Relaxed crystal structures

NaCaAu2P2 (P-3m1), relaxed in r2SCAN:
{"group": "P-3m1", "cell": {"a": 4.15, "c": 8.448}, "sites": [["Na", "1a", 0, 0, 0], ["Ca", "1b", 0, 0, 0.5], ["Au", "2d", "1/3", "2/3", 0.2498], ["P", "2d", "1/3", "2/3", 0.7375]]}

Ca4P2I (R-3m), relaxed in r2SCAN:
{"group": "R-3m", "cell": {"a": 4.262, "c": 42.94}, "sites": [["I", "3a", 0, 0, 0], ["Ca", "6c", 0, 0, 0.3873], ["P", "6c", 0, 0, 0.2463], ["Ca", "6c", 0, 0, 0.1203]]}

CaLa3P2Se2 (R-3m), relaxed in r2SCAN:
{"group": "R-3m", "cell": {"a": 4.271, "c": 42.051}, "sites": [["Ca", "3a", 0, 0, 0], ["Se", "6c", 0, 0, 0.3732], ["La", "6c", 0, 0, 0.2469], ["P", "6c", 0, 0, 0.1243], ["La", "3b", 0, 0, 0.5]]}

CaLa3P2Te2 (R-3m), relaxed in r2SCAN:
{"group": "R-3m", "cell": {"a": 4.379, "c": 43.921}, "sites": [["Ca", "3a", 0, 0, 0], ["Te", "6c", 0, 0, 0.3759], ["La", "6c", 0, 0, 0.2417], ["P", "6c", 0, 0, 0.1269], ["La", "3b", 0, 0, 0.5]]}

CaAc3P2Te2 (R-3m), relaxed in r2SCAN:
{"group": "R-3m", "cell": {"a": 4.514, "c": 45.054}, "sites": [["Ca", "3a", 0, 0, 0], ["Te", "6c", 0, 0, 0.3737], ["Ac", "6c", 0, 0, 0.2432], ["P", "6c", 0, 0, 0.126], ["Ac", "3b", 0, 0, 0.5]]}
